Relaxed structures: Hg0.25Zn0.75Se0.5Te0.5/Hg0.1875Cd0.5Mg0.3125S0.5Se0.5 on InP(001)

Each layer is strained to the substrate's lattice, and an alloy is one quasirandom cell.

Bulk Hg0.25Zn0.75Se0.5Te0.5, strained in its (001) plane (4 Hg, 8 Se, 8 Te and 12 Zn atoms), relaxed in r2SCAN+rVV10:
32
Lattice="8.3226 0 0 0 8.3226 0 0 0 12.1915" pbc="T T T"
Zn 4.133 4.188 0.573
Zn 0.027 4.365 0.668
Zn 4.236 8.248 0.666
Hg 8.295 8.174 0.844
Te 6.211 4.331 2.149
Te 2.107 4.204 2.263
Se 6.078 8.171 2.264
Te 2.242 8.293 2.388
Hg 6.251 2.058 3.716
Zn 6.1 6.326 3.841
Zn 2.099 2.118 3.865
Zn 2.192 6.21 3.946
Te 8.278 6.268 5.317
Se 4.185 6.261 5.369
Te 0.06 2.049 5.507
Te 4.117 2.062 5.513
Zn 4.253 4.307 6.832
Zn 8.222 4.228 6.936
Zn 4.143 8.172 6.937
Zn 0.009 8.238 7.037
Te 2.116 4.31 8.333
Se 6.196 4.318 8.316
Se 2.108 8.144 8.349
Se 6.203 8.149 8.325
Hg 6.151 2.072 9.736
Hg 2.188 2.005 9.843
Zn 6.208 6.23 9.885
Zn 2.107 6.32 9.99
Se 8.302 6.192 11.235
Se 4.175 6.259 11.356
Te 8.291 2.155 11.488
Se 4.204 2.03 11.581

A superlattice of the two layers (13 Cd, 10 Hg, 7 Mg, 12 S, 22 Se, 14 Te and 18 Zn atoms), relaxed in r2SCAN:
96
Lattice="8.3226 0 0 0 8.3226 0 0 0 36.292" pbc="T T T"
Zn 4.153 4.237 0.635
Zn 0.026 4.179 0.706
Zn 4.211 8.225 0.672
Hg 0.012 8.229 0.811
Te 6.226 4.274 2.189
Se 6.097 8.179 2.221
Te 2.111 4.176 2.284
Te 2.243 8.311 2.398
Hg 6.221 2.003 3.751
Zn 6.116 6.328 3.798
Zn 2.113 2.118 3.891
Zn 2.172 6.208 3.928
Se 4.191 6.249 5.325
Te 8.272 6.268 5.299
Te 0.058 2.047 5.501
Te 4.111 2.044 5.543
Zn 4.258 4.312 6.816
Zn 8.219 4.229 6.914
Zn 4.147 8.132 6.92
Zn 0.009 8.236 7.008
Te 2.116 4.31 8.301
Se 6.2 4.323 8.293
Se 2.11 8.139 8.315
Se 6.208 8.139 8.296
Hg 6.164 2.068 9.691
Hg 2.189 2 9.804
Zn 6.213 6.233 9.861
Zn 2.113 6.324 9.944
Se 8.311 6.206 11.184
Se 4.178 6.265 11.308
Te 8.296 2.135 11.447
Se 4.212 2.032 11.53
Zn 4.132 4.19 12.707
Zn 0.044 4.362 12.772
Zn 4.248 8.253 12.806
Hg 8.279 8.16 13.013
Te 6.228 4.357 14.244
Te 2.104 4.223 14.378
Se 6.068 8.175 14.431
Te 2.254 8.279 14.509
Hg 6.302 2.111 15.814
Zn 2.112 2.123 15.935
Zn 6.096 6.292 15.985
Zn 2.219 6.21 16.089
Te 8.29 6.355 17.424
Se 4.192 6.195 17.506
Te 0.103 1.984 17.586
Te 4.129 2.139 17.562
Hg 8.299 4.231 19.186
Cd 4.196 8.234 19.174
Cd 4.164 4.263 19.332
Mg 8.25 8.25 19.401
S 6.233 8.225 20.731
Se 2.071 8.275 20.739
S 2.067 4.237 20.753
S 6.243 4.259 20.782
Cd 6.233 2.079 22.08
Cd 2.079 2.162 22.185
Mg 6.185 6.247 22.191
Cd 2.112 6.188 22.364
Se 8.282 2.025 23.736
Se 4.195 2.117 23.733
S 4.265 6.229 23.694
Se 8.209 6.299 23.745
Cd 4.223 8.262 25.209
Mg 8.28 0 25.272
Cd 4.262 4.248 25.28
Hg 8.224 4.151 25.311
Se 2.054 0.014 26.692
Se 2.099 4.187 26.787
Se 6.288 8.317 26.84
S 6.209 4.19 26.909
Mg 6.188 2.144 28.222
Cd 2.098 2.066 28.338
Mg 6.254 6.201 28.28
Hg 2.022 6.3 28.394
S 4.248 2.085 29.682
S 4.251 6.249 29.67
Se 8.216 2.027 29.775
S 8.196 6.298 29.77
Cd 4.285 0 31.127
Cd 4.182 4.171 31.114
Mg 8.211 8.244 31.228
Hg 8.279 4.217 31.292
Se 2.066 8.309 32.547
S 2.14 4.171 32.61
S 6.147 4.239 32.721
S 6.276 8.239 32.71
Cd 2.103 2.113 34.091
Cd 6.221 2.084 34.057
Cd 2.18 6.211 34.118
Mg 6.143 6.237 34.121
Se 8.282 6.104 35.508
Se 8.314 2.158 35.64
Se 4.173 2.056 35.716
S 4.211 6.249 35.65
